Relaxed structures: Pm-3m KMgF3(100) on R3m BaTiO3(11-20)

3 cells of KMgF3(100) on 2 of BaTiO3(11-20), with [010] along [1-10-1]; the film is strained by +1.3% and −4.4% in the plane and +1.2% along its normal. The learned potential PET-MAD placed the film on the substrate, for up to three pairs of terminations. DFT then relaxed up to 6 Å on each side of the interface, with the rest of the substrate held and the rest of the film rigid, and the same atoms of each slab alone.

The interface (14 Ba, 45 F, 15 K, 15 Mg, 42 O and 14 Ti atoms), relaxed in r2SCAN+rVV10:
145
Lattice="4.0016 0 0 0.0307 11.3289 0 0 0 53.76" pbc="T T F"
O 1.975 4.232 7.192
O 1.99 9.896 7.192
Ba 3.998 5.642 8.224
Ba 4.013 11.307 8.224
O 3.96 2.667 8.367
Ti 2.004 3.031 8.447
O 3.976 8.331 8.367
Ti 2.02 8.695 8.447
O 1.957 1.244 9.707
O 1.973 6.909 9.707
O 1.97 4.158 9.858
O 1.986 9.822 9.858
Ti 2.058 0.079 11.165
Ba 4.006 2.823 11.222
O 3.941 5.612 11.169
Ti 2.073 5.744 11.165
Ba 4.021 8.488 11.222
O 3.956 11.277 11.169
O 1.961 1.338 12.586
O 1.969 4.17 12.622
O 1.977 7.002 12.586
O 1.984 9.834 12.622
O 3.941 2.771 14.017
Ti 2.047 2.886 14.017
Ba 4.014 5.661 14.017
O 3.957 8.436 14.017
Ti 2.062 8.551 14.017
Ba 4.03 11.325 14.017
O 1.961 1.338 15.448
O 1.969 4.17 15.413
O 1.977 7.002 15.448
O 1.984 9.834 15.413
Ti 2.039 0.054 16.844
Ba 4.007 2.829 16.844
O 3.949 5.604 16.844
Ti 2.054 5.718 16.844
Ba 4.022 8.493 16.844
O 3.964 11.268 16.844
O 1.961 1.338 18.24
O 1.977 7.002 18.24
O 1.969 4.17 18.275
O 1.984 9.834 18.275
O 3.941 2.771 19.671
Ti 2.047 2.886 19.671
Ba 4.014 5.661 19.671
O 3.957 8.436 19.671
Ti 2.062 8.551 19.671
Ba 4.03 11.325 19.671
O 1.969 4.167 21.046
O 1.982 9.827 21.044
O 1.961 1.345 21.135
O 1.975 7.011 21.155
Ba 0.007 2.803 22.431
Ti 2.072 0.047 22.525
O 3.933 5.605 22.535
Ti 2.077 5.734 22.549
Ba 0.023 8.47 22.474
O 3.948 11.262 22.499
O 1.963 4.142 23.823
O 1.992 9.777 23.798
O 1.941 1.199 24.004
O 1.958 6.878 24.047
Ti 2.036 2.905 25.127
O 3.938 2.686 25.165
Ti 2.058 8.666 25.193
O 3.947 8.328 25.292
Ba 3.999 5.539 25.56
Ba 3.979 0.055 25.685
O 1.949 3.995 26.528
O 1.981 9.883 26.49
F 1.964 1.168 27.569
F 3.982 6.734 28.222
Mg 1.962 3.095 28.363
Mg 1.99 10.546 28.403
F 3.991 10.742 28.463
F 3.963 2.951 28.556
Mg 1.981 6.81 28.759
F 1.986 8.668 28.834
F 1.976 4.96 28.904
K 3.963 1.178 30.523
F 1.964 2.865 30.495
F 1.99 10.764 30.458
K 3.974 4.824 30.57
K 3.986 8.789 30.569
F 1.98 6.845 30.658
Mg 1.967 3.028 32.536
F 3.968 3.037 32.549
F 1.973 4.918 32.539
F 1.984 8.732 32.537
Mg 1.989 10.618 32.536
F 3.99 10.604 32.522
F 1.963 1.155 32.616
Mg 1.979 6.823 32.6
F 3.98 6.83 32.596
K 3.964 1.159 34.565
F 1.968 3.047 34.565
K 3.974 4.936 34.565
F 1.978 6.824 34.565
K 3.984 8.712 34.565
F 1.989 10.6 34.565
F 1.963 1.159 36.564
Mg 1.968 3.047 36.564
F 3.969 3.047 36.564
F 1.973 4.936 36.564
Mg 1.978 6.824 36.564
F 3.979 6.824 36.564
F 1.984 8.712 36.564
Mg 1.989 10.6 36.564
F 3.989 10.6 36.564
K 3.964 1.159 38.563
F 1.968 3.047 38.563
K 3.974 4.936 38.563
F 1.978 6.824 38.563
K 3.984 8.712 38.563
F 1.989 10.6 38.563
F 1.963 1.159 40.562
Mg 1.968 3.047 40.562
F 3.969 3.047 40.562
F 1.973 4.936 40.562
Mg 1.978 6.824 40.562
F 3.979 6.824 40.562
F 1.984 8.712 40.562
Mg 1.989 10.6 40.562
F 3.989 10.6 40.562
K 3.96 1.155 42.559
F 1.966 3.047 42.566
K 3.97 4.931 42.559
F 1.976 6.823 42.566
K 3.981 8.708 42.559
F 1.987 10.599 42.566
F 1.96 1.16 44.562
Mg 1.966 3.047 44.576
F 3.966 3.048 44.566
F 1.97 4.936 44.562
Mg 1.976 6.824 44.576
F 3.977 6.824 44.566
F 1.98 8.712 44.562
Mg 1.986 10.6 44.576
F 3.987 10.601 44.566
K 3.964 1.159 46.521
K 3.974 4.936 46.521
K 3.985 8.712 46.521
F 1.967 3.048 46.575
F 1.977 6.825 46.575
F 1.987 10.601 46.575

The strained slab of Pm-3m KMgF3(100) alone (45 F, 15 K and 15 Mg atoms), relaxed in r2SCAN+rVV10:
75
Lattice="4.0016 0 0 0.0307 11.3289 0 0 0 32" pbc="T T F"
F 1.96 1.172 6.903
F 1.97 4.948 6.903
F 1.981 8.724 6.903
Mg 1.969 3.06 7.134
F 3.969 3.059 7.108
Mg 1.979 6.836 7.134
F 3.98 6.835 7.108
Mg 1.989 10.612 7.134
F 3.99 10.611 7.108
K 3.966 1.17 9.044
K 3.976 4.947 9.044
K 3.986 8.723 9.044
F 1.969 3.059 9.089
F 1.979 6.835 9.089
F 1.989 10.611 9.089
F 1.964 1.171 11.08
Mg 1.971 3.059 11.09
F 3.971 3.059 11.082
F 1.974 4.947 11.08
Mg 1.981 6.836 11.09
F 3.981 6.835 11.082
F 1.984 8.723 11.08
Mg 1.991 10.612 11.09
F 3.991 10.611 11.082
K 3.967 1.17 13.088
F 1.971 3.058 13.088
K 3.977 4.946 13.088
F 1.981 6.834 13.088
K 3.987 8.723 13.088
F 1.992 10.611 13.088
F 1.966 1.17 15.087
Mg 1.971 3.058 15.087
F 3.972 3.058 15.087
F 1.976 4.946 15.087
Mg 1.981 6.834 15.087
F 3.982 6.834 15.087
F 1.986 8.723 15.087
Mg 1.992 10.611 15.087
F 3.992 10.611 15.087
K 3.967 1.17 17.085
F 1.971 3.058 17.085
K 3.977 4.946 17.085
F 1.981 6.834 17.085
K 3.987 8.723 17.085
F 1.992 10.611 17.085
F 1.966 1.17 19.084
Mg 1.971 3.058 19.084
F 3.972 3.058 19.084
F 1.976 4.946 19.084
Mg 1.981 6.834 19.084
F 3.982 6.834 19.084
F 1.986 8.723 19.084
Mg 1.992 10.611 19.084
F 3.992 10.611 19.084
K 3.963 1.166 21.081
F 1.969 3.057 21.089
K 3.973 4.942 21.081
F 1.979 6.834 21.089
K 3.983 8.718 21.081
F 1.99 10.61 21.089
F 1.962 1.17 23.085
Mg 1.969 3.058 23.099
F 3.969 3.059 23.088
F 1.973 4.947 23.085
Mg 1.979 6.834 23.099
F 3.98 6.835 23.088
F 1.983 8.723 23.085
Mg 1.989 10.611 23.099
F 3.99 10.611 23.088
K 3.967 1.17 25.044
K 3.977 4.946 25.044
K 3.987 8.723 25.044
F 1.97 3.059 25.097
F 1.98 6.835 25.097
F 1.99 10.611 25.097

The interface (14 Ba, 45 F, 15 K, 15 Mg, 42 O and 14 Ti atoms), relaxed in r2SCAN+rVV10:
145
Lattice="4.0016 0 0 0.0307 11.3289 0 0 0 53.76" pbc="T T F"
O 1.975 4.232 6.997
O 1.99 9.896 6.997
Ba 3.998 5.642 8.029
Ba 4.013 11.307 8.029
O 3.96 2.667 8.172
O 3.976 8.331 8.172
Ti 2.004 3.031 8.252
Ti 2.02 8.695 8.252
O 1.957 1.244 9.512
O 1.973 6.909 9.512
O 1.97 4.158 9.663
O 1.986 9.822 9.663
Ti 2.058 0.079 10.97
Ba 4.006 2.823 11.027
O 3.941 5.612 10.974
Ti 2.073 5.744 10.97
Ba 4.021 8.488 11.027
O 3.956 11.277 10.974
O 1.961 1.338 12.391
O 1.969 4.17 12.427
O 1.977 7.002 12.391
O 1.984 9.834 12.427
O 3.941 2.771 13.822
Ti 2.047 2.886 13.822
Ba 4.014 5.661 13.822
O 3.957 8.436 13.822
Ti 2.062 8.551 13.822
Ba 4.03 11.325 13.822
O 1.969 4.17 15.218
O 1.984 9.834 15.218
O 1.961 1.338 15.253
O 1.977 7.002 15.253
Ti 2.039 0.054 16.649
Ba 4.007 2.829 16.649
O 3.949 5.604 16.649
Ti 2.054 5.718 16.649
Ba 4.022 8.493 16.649
O 3.964 11.268 16.649
O 1.961 1.338 18.045
O 1.977 7.002 18.045
O 1.969 4.17 18.08
O 1.984 9.834 18.08
O 3.941 2.771 19.476
Ti 2.047 2.886 19.476
Ba 4.014 5.661 19.476
O 3.957 8.436 19.476
Ti 2.062 8.551 19.476
Ba 4.03 11.325 19.476
O 1.984 9.825 20.838
O 1.968 4.168 20.856
O 1.977 7.004 20.947
O 1.96 1.354 20.955
Ba 4.02 8.481 22.25
Ba 4.005 2.791 22.272
O 3.938 5.593 22.333
Ti 2.075 5.724 22.324
O 3.951 11.273 22.323
Ti 2.067 0.071 22.363
O 1.97 4.13 23.628
O 1.987 9.777 23.573
O 1.956 1.212 23.842
O 1.965 6.867 23.818
Ti 2.004 2.993 25.012
Ti 2.031 8.647 24.958
O 3.958 2.663 25.117
O 3.965 8.323 25.056
Ba 3.994 5.605 25.309
Ba 4.006 11.295 25.496
O 1.984 9.855 26.236
O 1.971 4.179 26.31
F 3.967 0.347 28.355
K 1.972 2.361 28.585
F 3.986 7.654 28.593
F 3.977 4.149 28.682
K 1.981 5.853 28.743
K 1.992 9.6 28.713
F 1.967 0.285 30.469
Mg 3.967 0.283 30.457
F 3.972 2.158 30.538
F 3.993 9.715 30.496
Mg 3.978 4.048 30.637
F 1.987 7.812 30.63
Mg 3.988 7.807 30.587
F 1.977 4.035 30.668
F 3.983 5.931 30.737
F 3.968 0.261 32.535
K 1.972 2.131 32.584
F 3.978 4.003 32.616
K 1.982 5.94 32.626
F 3.988 7.877 32.594
K 1.992 9.732 32.58
F 1.967 0.271 34.591
Mg 3.968 0.271 34.591
F 3.973 2.159 34.591
F 1.977 4.047 34.591
Mg 3.978 4.047 34.591
F 3.983 5.935 34.591
F 1.987 7.823 34.591
Mg 3.988 7.823 34.591
F 3.993 9.711 34.591
F 3.968 0.271 36.59
K 1.972 2.159 36.59
F 3.978 4.047 36.59
K 1.982 5.935 36.59
F 3.988 7.823 36.59
K 1.992 9.711 36.59
F 1.967 0.271 38.589
Mg 3.968 0.271 38.589
F 3.973 2.159 38.589
F 1.977 4.047 38.589
Mg 3.978 4.047 38.589
F 3.983 5.935 38.589
F 1.987 7.823 38.589
Mg 3.988 7.823 38.589
F 3.993 9.711 38.589
F 3.968 0.271 40.588
K 1.972 2.159 40.588
F 3.978 4.047 40.588
K 1.982 5.935 40.588
F 3.988 7.823 40.588
K 1.992 9.711 40.588
F 1.966 0.271 42.592
Mg 3.968 0.272 42.586
F 3.971 2.16 42.594
F 1.976 4.047 42.592
Mg 3.978 4.048 42.586
F 3.981 5.936 42.594
F 1.987 7.823 42.592
Mg 3.989 7.824 42.586
F 3.991 9.712 42.594
F 3.967 0.271 44.588
K 1.97 2.158 44.63
F 3.977 4.047 44.588
K 1.98 5.934 44.63
F 3.988 7.823 44.588
K 1.99 9.71 44.63
Mg 3.966 0.273 46.54
Mg 3.977 4.049 46.54
Mg 3.987 7.825 46.54
F 1.966 0.269 46.563
F 1.976 4.046 46.563
F 1.986 7.822 46.563
F 3.967 2.161 46.772
F 3.977 5.938 46.772
F 3.987 9.714 46.772

The strained slab of Pm-3m KMgF3(100) alone (45 F, 15 K and 15 Mg atoms), relaxed in r2SCAN+rVV10:
75
Lattice="4.0016 0 0 0.0307 11.3289 0 0 0 32" pbc="T T F"
F 3.968 0.278 6.903
F 3.978 4.054 6.903
F 3.989 7.83 6.903
K 1.973 2.166 6.96
K 1.984 5.942 6.96
K 1.994 9.718 6.96
F 1.968 0.278 8.91
Mg 3.969 0.278 8.894
F 3.973 2.166 8.919
F 1.978 4.054 8.91
Mg 3.979 4.054 8.894
F 3.983 5.942 8.919
F 1.988 7.83 8.91
Mg 3.989 7.83 8.894
F 3.994 9.718 8.919
F 3.969 0.278 10.911
K 1.974 2.165 10.918
F 3.979 4.054 10.911
K 1.984 5.941 10.918
F 3.989 7.83 10.911
K 1.994 9.718 10.918
F 1.969 0.278 12.917
Mg 3.969 0.278 12.917
F 3.975 2.166 12.917
F 1.979 4.054 12.917
Mg 3.98 4.054 12.917
F 3.985 5.942 12.917
F 1.989 7.83 12.917
Mg 3.99 7.83 12.917
F 3.995 9.718 12.917
F 3.969 0.278 14.915
K 1.974 2.166 14.915
F 3.98 4.054 14.915
K 1.984 5.942 14.915
F 3.99 7.83 14.915
K 1.994 9.718 14.915
F 1.969 0.278 16.914
Mg 3.969 0.278 16.914
F 3.975 2.166 16.914
F 1.979 4.054 16.914
Mg 3.98 4.054 16.914
F 3.985 5.942 16.914
F 1.989 7.83 16.914
Mg 3.99 7.83 16.914
F 3.995 9.718 16.914
F 3.969 0.278 18.913
K 1.974 2.166 18.913
F 3.98 4.054 18.913
K 1.984 5.942 18.913
F 3.99 7.83 18.913
K 1.994 9.718 18.913
F 1.968 0.278 20.918
Mg 3.97 0.279 20.911
F 3.972 2.167 20.92
F 1.978 4.054 20.918
Mg 3.98 4.055 20.911
F 3.983 5.943 20.92
F 1.988 7.83 20.918
Mg 3.99 7.831 20.911
F 3.993 9.719 20.92
F 3.969 0.278 22.913
F 3.979 4.054 22.913
F 3.989 7.83 22.913
K 1.971 2.164 22.955
K 1.982 5.941 22.955
K 1.992 9.717 22.955
F 1.968 0.276 24.888
Mg 3.968 0.28 24.866
F 1.978 4.053 24.888
Mg 3.978 4.056 24.866
F 1.988 7.829 24.888
Mg 3.989 7.832 24.866
F 3.968 2.168 25.097
F 3.978 5.945 25.097
F 3.989 9.721 25.097
